Relaxed surfaces of Cu3N6Ca8Y4O6 (Immm)

Miller indices refer to the conventional cell with roughly a = 3.5 Å, b = 10.4 Å, c = 21.6 Å. A slab's termination, or an adsorbate's site, needn't be the most stable one. Unless it was free, the lattice is the bulk crystal's, which may come from another functional.

A (001) slab with Ca6O6 beyond the crystal's formula (14 Ca, 3 Cu, 6 N, 12 O and 4 Y atoms), relaxed in r2SCAN:
39
Lattice="3.4439 0 0 0 10.3425 0 0 0 28.7115" pbc="T T F"
O 0 0 7.745
Ca 1.722 1.732 7.73
O 0 3.434 7.737
Ca 1.722 5.171 7.715
O 0 6.908 7.737
Ca 1.722 8.61 7.73
O 1.722 5.171 10.019
Ca 0 0 10.057
O 1.722 1.719 10.098
Ca 0 3.485 10.081
Ca 0 6.857 10.081
O 1.722 8.623 10.098
N 0 0 12.448
Y 1.722 1.729 12.424
Y 1.722 8.613 12.424
N 0 3.354 12.479
Ca 1.722 5.171 12.454
N 0 6.989 12.479
Cu 0 0 14.356
Cu 0 3.346 14.356
Cu 0 6.997 14.356
N 0 3.354 16.232
N 0 6.989 16.232
N 0 0 16.264
Y 1.722 1.729 16.288
Ca 1.722 5.171 16.258
Y 1.722 8.613 16.288
O 1.722 1.719 18.613
Ca 0 3.485 18.63
Ca 0 6.857 18.63
O 1.722 8.623 18.613
Ca 0 0 18.655
O 1.722 5.171 18.693
O 0 0 20.967
Ca 1.722 1.732 20.981
O 0 3.434 20.974
Ca 1.722 5.171 20.997
O 0 6.908 20.974
Ca 1.722 8.61 20.981

A (001) slab with Ca12O10 beyond the crystal's formula (28 Ca, 6 Cu, 12 N, 22 O and 8 Y atoms), relaxed in r2SCAN:
76
Lattice="3.4439 0 0 0 20.6849 0 0 0 28.7115" pbc="T T F"
Ca 1.722 1.429 7.633
Ca 1.722 5.486 7.642
O 0 7.023 7.744
Ca 1.722 15.46 7.735
O 0 17.189 7.74
Ca 1.722 18.808 7.736
O 0 20.58 7.713
Ca 1.722 8.751 7.777
O 0 10.39 7.787
Ca 1.722 12.102 7.775
O 0 13.767 7.763
O 1.722 5.204 9.93
O 1.722 1.689 10.002
O 1.722 15.493 10.033
Ca 0 3.487 10.081
Ca 0 6.908 10.13
O 1.722 8.648 10.127
Ca 0 10.366 10.126
O 1.722 12.067 10.135
Ca 0 13.815 10.125
Ca 0 17.163 10.105
O 1.722 18.928 10.077
Ca 0 20.64 10.062
Y 1.722 1.719 12.409
N 0 3.356 12.412
Y 1.722 18.943 12.427
N 0 20.681 12.407
Ca 1.722 5.174 12.471
N 0 6.983 12.505
Y 1.722 8.618 12.496
N 0 10.344 12.488
Y 1.722 12.074 12.479
N 0 13.699 12.498
Ca 1.722 15.506 12.474
N 0 17.321 12.466
Cu 0 0.001 14.317
Cu 0 3.352 14.314
Cu 0 17.329 14.34
Cu 0 6.99 14.398
Cu 0 10.342 14.395
Cu 0 13.699 14.371
N 0 -0.001 16.224
Y 1.722 1.724 16.216
N 0 3.359 16.206
Ca 1.722 5.168 16.24
N 0 13.706 16.245
Ca 1.722 15.521 16.237
N 0 17.328 16.214
Y 1.722 18.953 16.233
N 0 6.986 16.299
Y 1.722 8.623 16.303
N 0 10.347 16.304
Y 1.722 12.085 16.285
O 1.722 1.694 18.585
Ca 0 3.434 18.581
Ca 0 6.855 18.631
Ca 0 10.387 18.65
O 1.722 12.1 18.634
Ca 0 13.865 18.607
Ca 0 17.212 18.586
O 1.722 18.961 18.577
Ca 0 20.662 18.585
O 1.722 8.653 18.709
O 1.722 15.535 18.679
O 1.722 5.139 18.781
Ca 1.722 1.591 20.935
O 0 17.26 20.948
Ca 1.722 18.925 20.937
O 0 20.638 20.924
O 0 3.32 20.967
O 0 10.447 20.998
Ca 1.722 12.219 20.976
O 0 13.839 20.972
Ca 1.722 15.568 20.977
Ca 1.722 4.857 21.069
Ca 1.722 8.914 21.078

A (001) slab with Ca14O12 beyond the crystal's formula (30 Ca, 6 Cu, 12 N, 24 O and 8 Y atoms), relaxed in r2SCAN:
80
Lattice="3.4439 0 0 0 20.6849 0 0 0 33.3965" pbc="T T F"
Ca 0 0 7.623
O 0 0 9.83
Ca 1.722 1.909 10.028
Ca 1.722 18.776 10.028
O 0 3.5 10.124
Ca 1.722 5.244 10.054
O 0 6.943 10.114
Ca 1.722 8.634 10.102
O 0 10.342 10.131
Ca 1.722 12.051 10.102
O 0 13.742 10.114
Ca 1.722 15.441 10.054
O 0 17.185 10.124
Ca 0 0 12.305
O 1.722 1.711 12.375
Ca 0 3.529 12.43
O 1.722 5.199 12.379
Ca 0 10.342 12.445
O 1.722 15.486 12.379
Ca 0 17.156 12.43
O 1.722 18.974 12.375
Ca 0 6.88 12.455
O 1.722 8.635 12.484
O 1.722 12.049 12.484
Ca 0 13.805 12.455
N 0 0 14.713
Y 1.722 1.721 14.716
Y 1.722 18.964 14.716
N 0 3.35 14.798
Ca 1.722 5.177 14.809
Y 1.722 8.617 14.812
N 0 10.342 14.847
Y 1.722 12.068 14.812
Ca 1.722 15.508 14.809
N 0 17.335 14.798
N 0 6.991 14.853
N 0 13.694 14.853
Cu 0 0 16.637
Cu 0 3.334 16.67
Cu 0 7.008 16.727
Cu 0 13.677 16.727
Cu 0 17.351 16.67
Cu 0 10.342 16.76
N 0 0 18.549
N 0 3.352 18.544
N 0 17.333 18.544
Y 1.722 1.725 18.585
Ca 1.722 5.166 18.588
N 0 6.992 18.599
N 0 13.693 18.599
Ca 1.722 15.519 18.588
Y 1.722 18.96 18.585
Y 1.722 8.622 18.681
N 0 10.342 18.683
Y 1.722 12.063 18.681
O 1.722 1.707 20.912
Ca 0 3.462 20.942
Ca 0 17.223 20.942
O 1.722 18.978 20.912
Ca 0 0 20.951
O 1.722 5.144 21.017
Ca 0 6.813 20.967
O 1.722 8.631 21.021
O 1.722 12.054 21.021
Ca 0 13.872 20.967
O 1.722 15.541 21.017
Ca 0 10.342 21.091
O 0 0 23.265
Ca 1.722 1.709 23.295
O 0 3.399 23.282
Ca 1.722 5.098 23.342
O 0 6.843 23.273
O 0 13.842 23.273
Ca 1.722 15.587 23.342
O 0 17.285 23.282
Ca 1.722 18.976 23.295
Ca 1.722 8.434 23.369
Ca 1.722 12.251 23.369
O 0 10.342 23.567
Ca 0 10.342 25.773

A (001) slab (8 Ca, 3 Cu, 6 N, 6 O and 4 Y atoms), relaxed in r2SCAN:
27
Lattice="3.4439 0 0 0 10.3425 0 0 0 23.9291" pbc="T T F"
O 0 0 7.716
Ca 1.722 1.674 7.726
Ca 1.722 5.171 7.688
Ca 1.722 8.669 7.726
O 0 3.46 7.792
O 0 6.882 7.792
Y 0 3.442 10.034
Y 0 6.9 10.034
Ca 0 0 10.072
N 1.722 1.813 10.089
N 1.722 5.171 10.057
N 1.722 8.529 10.089
Cu 1.722 1.814 11.965
Cu 1.722 5.171 11.965
Cu 1.722 8.529 11.965
N 1.722 1.813 13.84
N 1.722 8.529 13.84
Ca 0 0 13.858
Y 0 3.442 13.895
N 1.722 5.171 13.872
Y 0 6.9 13.895
O 0 3.46 16.138
O 0 6.882 16.138
O 0 0 16.214
Ca 1.722 1.674 16.203
Ca 1.722 5.171 16.241
Ca 1.722 8.669 16.203
